Relaxed structures from a DFT study of C at the coincidence interface of Ru(0001) with N-terminated WC-type TaN(0001)

They can include metastable forms and reference structures, such as a clean host or a free molecule. Learned potentials proposed many of the starting structures, and made any amorphous part.

A periodic cell (CN52Ru96Ta39), relaxed in r2SCAN with the first 42 atoms held:
188
Lattice="10.8172 0 0 -5.4086 9.368 0 -5.4086 3.1227 22.3276" pbc="T T T"
Ta 5.382 3.135 19.034
Ta -2.513 3.827 19.01
Ta 0.411 4.533 19.034
Ta 3.305 5.283 19.022
Ta -4.585 6.02 19.01
Ta -1.65 6.718 19.01
Ta 1.244 7.453 19.029
Ta -6.669 8.159 19.029
Ta -3.723 8.896 19.034
Ta -0.824 9.621 19.022
Ta -8.732 10.321 19.029
Ta -5.82 11.028 19.022
Ta -2.916 11.767 19.061
N -2.916 5.522 20.111
N -0.888 3.342 20.158
N -5.817 4.856 20.158
N -0.02 6.228 20.165
N -4.975 7.676 20.165
N -2.042 8.367 20.158
N -9.161 12.029 20.165
N 2.049 4.13 20.273
N 2.893 6.957 20.268
N 0.831 9.142 20.268
N -7.063 9.834 20.268
N -4.194 10.517 20.273
N -1.194 11.285 20.273
Ru 2.553 5.537 21.945
Ru -0.228 10.146 21.945
Ru -5.663 10.25 21.945
Ru 3.923 3.107 22.012
Ru 1.165 3.283 22.012
Ru -6.988 7.843 22.005
Ru 1.131 7.888 22.005
Ru -8.298 10.202 22.005
Ru -3.017 10.175 22.012
Ru -4.207 3.129 22.051
Ru -1.509 3.239 22.06
Ru -5.596 5.445 22.06
Ru -2.916 5.522 22.095
Ru -0.198 5.599 22.051
Ru -4.342 7.836 22.051
Ru -1.642 7.881 22.06
Ru -1.561 3.183 1.749
Ru -2.917 5.523 1.731
Ru 5.196 5.518 1.748
Ru -1.569 7.867 1.748
Ru -0.222 0.83 1.785
Ru 2.484 0.839 1.797
Ru 5.207 0.834 1.785
Ru 7.914 0.831 1.753
Ru 1.144 3.186 1.798
Ru 3.846 3.174 1.798
Ru 6.572 3.171 1.756
Ru -0.216 5.547 1.756
Ru 2.488 5.534 1.784
Ru -4.289 7.849 1.756
Ru 1.139 7.879 1.753
Ru 3.831 7.856 1.753
Ru -0.207 2.4 3.897
Ru 2.489 2.399 3.925
Ru 5.194 2.403 3.902
Ru 7.909 2.398 3.874
Ru -1.562 4.742 3.86
Ru 1.134 4.738 3.902
Ru 3.838 4.734 3.898
Ru 6.545 4.736 3.86
Ru -2.922 7.088 3.86
Ru -0.219 7.093 3.875
Ru 2.482 7.086 3.907
Ru 5.187 7.075 3.874
Ru -4.267 9.424 3.902
Ru -1.571 9.432 3.898
Ru 1.143 9.431 3.907
Ru 3.845 9.417 3.908
Ru -0.211 0.841 6.018
Ru 5.188 0.843 6.018
Ru 7.901 0.844 6.033
Ru -1.565 3.184 6.028
Ru 6.553 3.183 6.029
Ru -2.921 5.523 6.007
Ru -0.221 5.528 6.028
Ru 2.486 5.517 6.018
Ru 5.194 5.52 6.027
Ru -4.275 7.857 6.028
Ru -1.572 7.866 6.027
Ru 1.13 7.865 6.032
Ru 3.843 7.86 6.033
Ru 1.131 3.191 6.062
Ru 3.852 3.181 6.061
Ru -2.926 10.197 6.061
Ru 7.895 2.409 8.146
Ru -1.572 4.742 8.13
Ru 6.546 4.744 8.13
Ru -2.92 7.082 8.13
Ru -0.224 7.078 8.145
Ru 5.201 7.081 8.147
Ru -0.222 2.378 8.18
Ru 2.488 2.4 8.174
Ru 5.209 2.376 8.185
Ru 1.148 4.769 8.187
Ru 3.824 4.759 8.18
Ru 2.49 7.03 8.162
Ru -4.303 9.425 8.187
Ru -1.547 9.432 8.179
Ru 1.086 9.45 8.163
Ru 3.886 9.457 8.163
C 2.486 8.645 9.445
Ru 3.871 3.125 10.196
Ru -1.488 3.237 10.21
Ru 1.171 3.235 10.199
Ru 6.611 3.162 10.204
Ru 5.2 5.426 10.21
Ru -2.921 5.523 10.184
Ru -0.234 5.59 10.204
Ru -4.321 7.817 10.206
Ru -1.656 7.907 10.209
Ru -2.984 10.211 10.198
Ru 2.528 5.409 10.371
Ru 1.001 7.835 10.44
Ru 3.931 7.764 10.439
Ru -0.336 10.229 10.369
Ru -5.548 10.298 10.373
Ru 2.533 10.337 10.439
N 4.191 1.92 12.024
N 2.058 4.111 12.024
N 0.799 9.122 12.049
N -7.064 9.872 12.048
N -4.181 10.535 12.024
N 7.046 2.651 12.1
N -0.886 3.346 12.126
N 5 4.852 12.127
N -0.002 6.219 12.101
N 2.927 6.939 12.05
N -4.975 7.696 12.102
N -2.045 8.367 12.127
N -2.917 5.522 12.16
Ta 2.492 2.399 13.224
Ta 5.387 3.123 13.262
Ta -2.513 3.827 13.26
Ta 0.417 4.544 13.263
Ta 3.311 5.273 13.275
Ta -4.585 6.019 13.26
Ta -1.65 6.717 13.261
Ta 1.253 7.447 13.277
Ta -6.668 8.17 13.276
Ta -3.737 8.898 13.262
Ta -0.837 9.621 13.274
Ta 2.076 10.317 13.276
Ta -5.815 11.039 13.274
N -3.755 2.635 14.743
N -0.835 3.345 14.748
N 2.069 4.071 14.735
N 4.976 4.807 14.749
N 0.003 6.239 14.743
N 2.904 6.964 14.739
N -4.997 7.691 14.743
N -2.072 8.413 14.748
N 0.831 9.129 14.738
N -7.075 9.841 14.738
N -4.153 10.565 14.734
N -1.257 11.297 14.735
N -2.916 5.522 14.755
Ta 2.492 2.399 16.146
Ta 5.398 3.123 16.145
Ta -2.501 3.836 16.14
Ta 0.413 4.553 16.145
Ta 3.319 5.28 16.148
Ta -4.584 6.005 16.14
Ta -1.664 6.724 16.14
Ta -3.742 8.889 16.145
Ta -0.835 9.611 16.148
Ta -5.824 11.042 16.148
Ta 1.244 7.444 16.151
Ta -6.661 8.164 16.151
Ta 2.077 10.326 16.151
N -3.752 2.637 17.542
N -0.833 3.342 17.538
N 4.972 4.807 17.538
N -2.916 5.522 17.521
N 0 6.241 17.542
N -4.997 7.688 17.542
N -2.07 8.415 17.538
N 2.069 4.07 17.563
N 2.899 6.962 17.563
N 0.833 9.133 17.563
N -7.072 9.837 17.563
N -4.152 10.565 17.563
N -1.258 11.298 17.563

A periodic cell (CN52Ru96Ta39), relaxed in r2SCAN with the first 42 atoms held:
188
Lattice="10.8172 0 0 -5.4086 9.368 0 -5.4086 3.1227 22.3276" pbc="T T T"
Ta 5.382 3.135 19.034
Ta -2.513 3.827 19.01
Ta 0.411 4.533 19.034
Ta 3.305 5.283 19.022
Ta -4.585 6.02 19.01
Ta -1.65 6.718 19.01
Ta 1.244 7.453 19.029
Ta -6.669 8.159 19.029
Ta -3.723 8.896 19.034
Ta -0.824 9.621 19.022
Ta -8.732 10.321 19.029
Ta -5.82 11.028 19.022
Ta -2.916 11.767 19.061
N -2.916 5.522 20.111
N -0.888 3.342 20.158
N -5.817 4.856 20.158
N -0.02 6.228 20.165
N -4.975 7.676 20.165
N -2.042 8.367 20.158
N -9.161 12.029 20.165
N 2.049 4.13 20.273
N 2.893 6.957 20.268
N 0.831 9.142 20.268
N -7.063 9.834 20.268
N -4.194 10.517 20.273
N -1.194 11.285 20.273
Ru 2.553 5.537 21.945
Ru -0.228 10.146 21.945
Ru -5.663 10.25 21.945
Ru 3.923 3.107 22.012
Ru 1.165 3.283 22.012
Ru -6.988 7.843 22.005
Ru 1.131 7.888 22.005
Ru -8.298 10.202 22.005
Ru -3.017 10.175 22.012
Ru -4.207 3.129 22.051
Ru -1.509 3.239 22.06
Ru -5.596 5.445 22.06
Ru -2.916 5.522 22.095
Ru -0.198 5.599 22.051
Ru -4.342 7.836 22.051
Ru -1.642 7.881 22.06
Ru -2.921 5.526 1.732
Ru -1.573 7.87 1.747
Ru 1.132 7.882 1.747
Ru 3.826 7.859 1.748
Ru -0.229 0.835 1.788
Ru 2.479 0.841 1.797
Ru 5.201 0.839 1.783
Ru 7.909 0.836 1.754
Ru -1.567 3.185 1.754
Ru 1.138 3.19 1.796
Ru 3.843 3.178 1.798
Ru 6.567 3.174 1.757
Ru 2.485 5.537 1.787
Ru 5.19 5.521 1.75
Ru -0.222 5.551 1.755
Ru -4.295 7.852 1.754
Ru -0.22 2.405 3.902
Ru 2.481 2.407 3.924
Ru 5.18 2.408 3.904
Ru 7.899 2.402 3.887
Ru 3.825 4.742 3.901
Ru 6.535 4.747 3.866
Ru -1.575 4.752 3.862
Ru 1.127 4.751 3.901
Ru -2.935 7.095 3.858
Ru -0.226 7.1 3.876
Ru 2.468 7.091 3.905
Ru 5.175 7.082 3.878
Ru -4.282 9.43 3.896
Ru -1.58 9.441 3.894
Ru 1.128 9.437 3.898
Ru 3.834 9.425 3.912
Ru -0.235 0.848 6.042
Ru 2.468 0.847 6.048
Ru 5.175 0.848 6.037
Ru -1.585 3.203 6.035
Ru 1.123 3.207 6.029
Ru 6.524 3.201 6.004
Ru -2.936 5.541 6.01
Ru -0.236 5.543 6.03
Ru 5.179 5.536 6.038
Ru -4.297 7.866 6.026
Ru -1.591 7.878 6.025
Ru 1.117 7.879 6.033
Ru 3.817 7.866 6.014
Ru 2.463 10.209 6.027
Ru 3.826 3.187 6.063
Ru 2.465 5.543 6.059
Ru 7.793 2.436 8.133
Ru -1.595 4.779 8.135
Ru 6.53 4.75 8.137
Ru -2.95 7.104 8.128
Ru -0.24 7.106 8.14
Ru 2.438 2.42 8.188
Ru 5.188 2.405 8.186
Ru -0.191 2.453 8.161
Ru 1.113 4.76 8.189
Ru 3.813 4.76 8.174
Ru 2.469 7.117 8.197
Ru 5.149 7.109 8.152
Ru -4.296 9.426 8.16
Ru 1.089 9.425 8.169
Ru 3.808 9.383 8.178
Ru -1.586 9.45 8.174
C -1.622 1.651 9.422
Ru 3.84 3.115 10.202
Ru 5.186 5.451 10.21
Ru -2.939 5.559 10.177
Ru -0.234 5.648 10.2
Ru -4.376 7.828 10.204
Ru -1.68 7.924 10.215
Ru 1.039 7.899 10.248
Ru -3.034 10.228 10.197
Ru 6.504 3.205 10.266
Ru 1.207 3.306 10.271
Ru 2.494 5.519 10.3
Ru 3.829 7.783 10.309
Ru -0.301 10.216 10.328
Ru -1.535 3.349 10.384
Ru -5.553 10.194 10.427
Ru 2.368 10.172 10.465
N 4.207 1.907 12.02
N 2.068 4.083 12.031
N 2.939 6.933 12.008
N 0.862 9.122 11.981
N -4.152 10.528 12.042
N 7.095 2.619 12.088
N 5.018 4.853 12.118
N 0.009 6.171 12.124
N -4.93 7.692 12.125
N -2.031 8.357 12.132
N -7.042 9.823 12.06
N -0.817 3.364 12.175
N -2.895 5.519 12.16
Ta 2.52 2.388 13.236
Ta 5.415 3.12 13.241
Ta 1.27 7.436 13.241
Ta -2.495 3.819 13.275
Ta 0.446 4.537 13.297
Ta 3.329 5.272 13.256
Ta -4.563 6.002 13.267
Ta -1.625 6.704 13.263
Ta -6.647 8.146 13.26
Ta -3.71 8.888 13.27
Ta -0.801 9.607 13.251
Ta 2.104 10.307 13.279
Ta -5.808 11.027 13.291
N -3.737 2.628 14.741
N 2.095 4.061 14.741
N 4.993 4.799 14.743
N 0.018 6.235 14.75
N 2.916 6.954 14.723
N -4.982 7.683 14.746
N -2.053 8.406 14.749
N 0.846 9.119 14.721
N -7.061 9.829 14.741
N -4.137 10.558 14.739
N -1.234 11.288 14.724
N -0.819 3.333 14.767
N -2.902 5.511 14.757
Ta 2.507 2.393 16.148
Ta 5.412 3.117 16.14
Ta -2.49 3.83 16.146
Ta 3.331 5.274 16.141
Ta -4.573 5.999 16.14
Ta -1.651 6.719 16.141
Ta 1.256 7.438 16.14
Ta -6.651 8.156 16.145
Ta -3.73 8.882 16.147
Ta -0.821 9.605 16.14
Ta 2.087 10.318 16.149
Ta 0.426 4.548 16.155
Ta -5.813 11.034 16.154
N -3.745 2.632 17.541
N -0.826 3.338 17.543
N 4.979 4.803 17.536
N -2.909 5.519 17.523
N 0.009 6.24 17.542
N -4.991 7.684 17.541
N -2.061 8.412 17.537
N 2.079 4.066 17.564
N 2.905 6.959 17.559
N 0.839 9.128 17.559
N -7.066 9.831 17.563
N -4.143 10.561 17.565
N -1.248 11.294 17.56

A periodic cell (CN52Ru96Ta39), relaxed in r2SCAN with the first 42 atoms held:
188
Lattice="10.8172 0 0 -5.4086 9.368 0 -5.4086 3.1227 22.3276" pbc="T T T"
Ta 5.382 3.135 19.034
Ta -2.513 3.827 19.01
Ta 0.411 4.533 19.034
Ta 3.305 5.283 19.022
Ta -4.585 6.02 19.01
Ta -1.65 6.718 19.01
Ta 1.244 7.453 19.029
Ta -6.669 8.159 19.029
Ta -3.723 8.896 19.034
Ta -0.824 9.621 19.022
Ta -8.732 10.321 19.029
Ta -5.82 11.028 19.022
Ta -2.916 11.767 19.061
N -2.916 5.522 20.111
N -0.888 3.342 20.158
N -5.817 4.856 20.158
N -0.02 6.228 20.165
N -4.975 7.676 20.165
N -2.042 8.367 20.158
N -9.161 12.029 20.165
N 2.049 4.13 20.273
N 2.893 6.957 20.268
N 0.831 9.142 20.268
N -7.063 9.834 20.268
N -4.194 10.517 20.273
N -1.194 11.285 20.273
Ru 2.553 5.537 21.945
Ru -0.228 10.146 21.945
Ru -5.663 10.25 21.945
Ru 3.923 3.107 22.012
Ru 1.165 3.283 22.012
Ru -6.988 7.843 22.005
Ru 1.131 7.888 22.005
Ru -8.298 10.202 22.005
Ru -3.017 10.175 22.012
Ru -4.207 3.129 22.051
Ru -1.509 3.239 22.06
Ru -5.596 5.445 22.06
Ru -2.916 5.522 22.095
Ru -0.198 5.599 22.051
Ru -4.342 7.836 22.051
Ru -1.642 7.881 22.06
Ru 7.92 0.837 1.748
Ru -1.556 3.188 1.749
Ru -2.912 5.527 1.732
Ru 5.201 5.523 1.748
Ru -1.563 7.871 1.748
Ru 1.142 7.884 1.744
Ru 3.839 7.861 1.75
Ru -0.217 0.835 1.789
Ru 2.49 0.843 1.795
Ru 5.212 0.841 1.786
Ru 1.148 3.192 1.795
Ru 3.854 3.179 1.797
Ru 6.577 3.175 1.757
Ru 2.494 5.538 1.785
Ru -0.211 5.553 1.752
Ru -4.285 7.854 1.76
Ru -0.196 2.41 3.892
Ru 2.504 2.414 3.922
Ru 5.206 2.41 3.9
Ru 7.92 2.408 3.884
Ru 3.847 4.744 3.898
Ru 6.558 4.746 3.868
Ru -1.553 4.754 3.856
Ru 1.149 4.752 3.894
Ru -2.911 7.095 3.859
Ru -0.202 7.106 3.877
Ru 2.489 7.095 3.897
Ru 5.196 7.086 3.885
Ru -4.259 9.432 3.903
Ru -1.551 9.443 3.899
Ru 1.151 9.441 3.896
Ru 3.858 9.426 3.91
Ru -0.201 0.859 6.033
Ru 2.516 0.861 6.015
Ru 7.904 0.863 6.003
Ru -1.552 3.204 6.021
Ru 1.156 3.21 6.043
Ru 6.576 3.199 6.042
Ru -2.903 5.536 6.005
Ru -0.203 5.548 6.022
Ru 2.503 5.546 6.046
Ru 5.213 5.534 6.015
Ru -4.255 7.869 6.03
Ru -1.551 7.879 6.023
Ru 1.151 7.889 6.032
Ru 3.848 7.87 6.031
Ru 5.218 0.849 6.057
Ru 3.864 3.201 6.062
Ru -1.549 4.771 8.122
Ru 6.563 4.773 8.14
Ru -2.894 7.091 8.121
Ru -0.192 7.116 8.145
Ru -4.189 9.48 8.144
Ru -0.199 2.44 8.152
Ru 2.506 2.417 8.179
Ru 5.226 2.405 8.174
Ru 7.933 2.399 8.166
Ru 1.162 4.777 8.17
Ru 3.862 4.783 8.186
Ru 2.474 7.087 8.168
Ru 5.219 7.057 8.156
Ru -1.552 9.452 8.179
Ru 1.178 9.456 8.196
Ru 3.801 9.478 8.151
C -5.618 8.772 9.428
Ru 3.905 3.138 10.197
Ru 6.638 3.16 10.21
Ru -1.471 3.276 10.201
Ru 1.203 3.28 10.196
Ru 5.227 5.408 10.249
Ru -2.897 5.532 10.178
Ru -0.207 5.635 10.211
Ru -1.634 7.915 10.199
Ru -2.897 10.29 10.232
Ru 2.529 5.494 10.347
Ru 3.738 7.78 10.317
Ru 1.096 7.917 10.261
Ru -0.253 10.21 10.332
Ru 2.543 10.283 10.335
Ru -4.224 7.834 10.406
Ru -5.553 10.421 10.498
N 4.182 1.914 12.01
N 2.048 4.095 12.016
N 2.905 6.915 12.026
N 0.811 9.119 11.988
N -7.09 9.837 12.023
N 7.021 2.667 12.114
N -0.899 3.335 12.131
N 5.003 4.838 12.14
N -0.022 6.176 12.118
N -2.061 8.335 12.12
N -4.206 10.535 12.058
N -2.926 5.509 12.163
N -4.987 7.666 12.18
Ta 2.49 2.385 13.229
Ta 1.236 7.434 13.238
Ta -0.842 9.603 13.248
Ta 2.063 10.312 13.249
Ta 5.373 3.113 13.267
Ta -2.52 3.811 13.27
Ta 0.41 4.518 13.263
Ta 3.306 5.264 13.27
Ta -4.581 5.998 13.296
Ta -1.658 6.698 13.274
Ta -6.683 8.155 13.274
Ta -3.738 8.883 13.283
Ta -5.838 11.023 13.289
N -3.762 2.624 14.745
N 2.067 4.058 14.732
N 0 6.229 14.743
N 2.893 6.954 14.725
N -2.077 8.401 14.748
N 0.822 9.12 14.714
N -7.088 9.828 14.733
N -4.16 10.555 14.743
N -1.265 11.28 14.729
N -0.842 3.333 14.756
N 4.968 4.795 14.757
N -2.921 5.51 14.765
N -5.005 7.681 14.765
Ta 2.488 2.391 16.148
Ta 5.393 3.113 16.146
Ta -2.506 3.827 16.144
Ta 0.409 4.546 16.146
Ta 3.313 5.272 16.146
Ta -1.666 6.716 16.143
Ta 1.239 7.436 16.138
Ta -6.669 8.156 16.149
Ta -0.839 9.602 16.139
Ta 2.069 10.317 16.142
Ta -4.589 5.997 16.151
Ta -3.747 8.88 16.154
Ta -5.83 11.034 16.153
N -3.755 2.629 17.541
N -0.836 3.338 17.54
N 4.967 4.801 17.54
N -2.918 5.516 17.525
N 0 6.237 17.54
N -5.002 7.684 17.545
N -2.071 8.411 17.538
N 2.067 4.065 17.562
N 2.894 6.959 17.559
N 0.83 9.128 17.557
N -7.078 9.832 17.561
N -4.154 10.562 17.565
N -1.261 11.291 17.561

A periodic cell (CN52Ru96Ta39), relaxed in r2SCAN with the first 42 atoms held:
188
Lattice="10.8172 0 0 -5.4086 9.368 0 -5.4086 3.1227 22.3276" pbc="T T T"
Ta 5.382 3.135 19.034
Ta -2.513 3.827 19.01
Ta 0.411 4.533 19.034
Ta 3.305 5.283 19.022
Ta -4.585 6.02 19.01
Ta -1.65 6.718 19.01
Ta 1.244 7.453 19.029
Ta -6.669 8.159 19.029
Ta -3.723 8.896 19.034
Ta -0.824 9.621 19.022
Ta -8.732 10.321 19.029
Ta -5.82 11.028 19.022
Ta -2.916 11.767 19.061
N -2.916 5.522 20.111
N -0.888 3.342 20.158
N -5.817 4.856 20.158
N -0.02 6.228 20.165
N -4.975 7.676 20.165
N -2.042 8.367 20.158
N -9.161 12.029 20.165
N 2.049 4.13 20.273
N 2.893 6.957 20.268
N 0.831 9.142 20.268
N -7.063 9.834 20.268
N -4.194 10.517 20.273
N -1.194 11.285 20.273
Ru 2.553 5.537 21.945
Ru -0.228 10.146 21.945
Ru -5.663 10.25 21.945
Ru 3.923 3.107 22.012
Ru 1.165 3.283 22.012
Ru -6.988 7.843 22.005
Ru 1.131 7.888 22.005
Ru -8.298 10.202 22.005
Ru -3.017 10.175 22.012
Ru -4.207 3.129 22.051
Ru -1.509 3.239 22.06
Ru -5.596 5.445 22.06
Ru -2.916 5.522 22.095
Ru -0.198 5.599 22.051
Ru -4.342 7.836 22.051
Ru -1.642 7.881 22.06
Ru 7.919 0.83 1.748
Ru -1.556 3.18 1.749
Ru -2.912 5.521 1.734
Ru 1.144 7.877 1.749
Ru 3.837 7.854 1.749
Ru -0.215 0.829 1.785
Ru 2.49 0.836 1.797
Ru 5.213 0.833 1.784
Ru 1.15 3.186 1.803
Ru 3.852 3.174 1.8
Ru 6.576 3.168 1.755
Ru -0.211 5.544 1.756
Ru 2.494 5.53 1.788
Ru 5.199 5.516 1.751
Ru -4.283 7.849 1.757
Ru -1.563 7.865 1.751
Ru -0.196 2.394 3.897
Ru 2.501 2.396 3.928
Ru 5.207 2.396 3.901
Ru 7.918 2.392 3.874
Ru -1.553 4.738 3.869
Ru 1.147 4.735 3.91
Ru 3.847 4.729 3.91
Ru 6.558 4.732 3.867
Ru -2.912 7.082 3.865
Ru -0.206 7.092 3.875
Ru 2.493 7.084 3.903
Ru 5.197 7.075 3.88
Ru -4.259 9.419 3.907
Ru -1.555 9.426 3.899
Ru 1.154 9.427 3.898
Ru 3.857 9.413 3.898
Ru -1.553 3.178 6.024
Ru 6.573 3.174 6.029
Ru -2.905 5.514 6.02
Ru -0.209 5.527 6.013
Ru 2.498 5.528 6.046
Ru 5.219 5.521 6.012
Ru -4.262 7.856 6.039
Ru -1.549 7.858 6.04
Ru 1.153 7.865 6.031
Ru 3.855 7.864 6.029
Ru -5.614 10.193 6.04
Ru -2.905 10.186 6.031
Ru -0.189 10.198 6.044
Ru 2.51 10.197 6.034
Ru 1.148 3.175 6.063
Ru 3.867 3.168 6.058
Ru 7.924 2.384 8.139
Ru -1.537 4.74 8.127
Ru 6.556 4.738 8.14
Ru -2.905 7.076 8.129
Ru 5.198 7.07 8.15
Ru 2.499 2.315 8.194
Ru -0.202 2.38 8.168
Ru 5.242 2.377 8.179
Ru 1.112 4.753 8.19
Ru 3.916 4.773 8.155
Ru -0.188 7.069 8.154
Ru 2.506 7.109 8.169
Ru -4.254 9.436 8.192
Ru -1.548 9.426 8.171
Ru 1.164 9.416 8.179
Ru 3.87 9.421 8.184
C 2.544 3.91 9.447
Ru 6.668 3.13 10.195
Ru -1.492 3.232 10.191
Ru -2.899 5.519 10.172
Ru -0.242 5.636 10.24
Ru -4.335 7.819 10.203
Ru -1.631 7.893 10.205
Ru 5.271 5.455 10.261
Ru 3.849 7.826 10.257
Ru 1.112 7.885 10.259
Ru -2.977 10.105 10.287
Ru -0.177 10.158 10.257
Ru 2.562 10.237 10.28
Ru -5.576 10.255 10.313
Ru 4.037 3.029 10.399
Ru 2.536 5.661 10.37
Ru 1.094 3.224 10.552
N 2.917 6.958 12.026
N 0.803 9.123 11.987
N -7.067 9.852 11.981
N -4.175 10.551 12.015
N 4.16 1.945 12.075
N 7.023 2.688 12.12
N -0.873 3.339 12.106
N 2.054 4.131 12.111
N 4.98 4.834 12.122
N -0.012 6.182 12.136
N -4.948 7.709 12.111
N -2.046 8.381 12.113
N -2.914 5.515 12.154
Ta 1.246 7.454 13.239
Ta -6.662 8.171 13.245
Ta 2.073 10.322 13.229
Ta 2.473 2.404 13.277
Ta 5.378 3.13 13.275
Ta -2.514 3.824 13.265
Ta 0.404 4.534 13.301
Ta 3.317 5.298 13.287
Ta -4.587 6.026 13.256
Ta -1.659 6.718 13.258
Ta -3.727 8.902 13.263
Ta -0.825 9.616 13.258
Ta -5.835 11.031 13.266
N -3.758 2.637 14.742
N -0.003 6.241 14.749
N 2.901 6.973 14.725
N -4.996 7.693 14.739
N -2.07 8.414 14.744
N 0.833 9.13 14.712
N -7.079 9.841 14.714
N -4.162 10.565 14.74
N -1.261 11.295 14.748
N -0.846 3.338 14.754
N 2.065 4.074 14.763
N 4.969 4.813 14.754
N -2.92 5.525 14.752
Ta 5.396 3.123 16.149
Ta -2.506 3.836 16.14
Ta -4.586 6.008 16.138
Ta -1.666 6.726 16.139
Ta 1.243 7.447 16.139
Ta -6.663 8.166 16.138
Ta -3.744 8.889 16.144
Ta -0.834 9.612 16.141
Ta 2.075 10.326 16.134
Ta -5.83 11.04 16.144
Ta 2.489 2.398 16.161
Ta 0.408 4.555 16.157
Ta 3.315 5.284 16.152
N -3.752 2.634 17.54
N -0.838 3.341 17.54
N 4.972 4.81 17.539
N -2.918 5.523 17.521
N -0.001 6.246 17.542
N -5 7.688 17.539
N -2.07 8.416 17.536
N 2.069 4.072 17.569
N 2.897 6.967 17.558
N 0.834 9.134 17.556
N -7.076 9.837 17.557
N -4.155 10.564 17.565
N -1.257 11.296 17.565
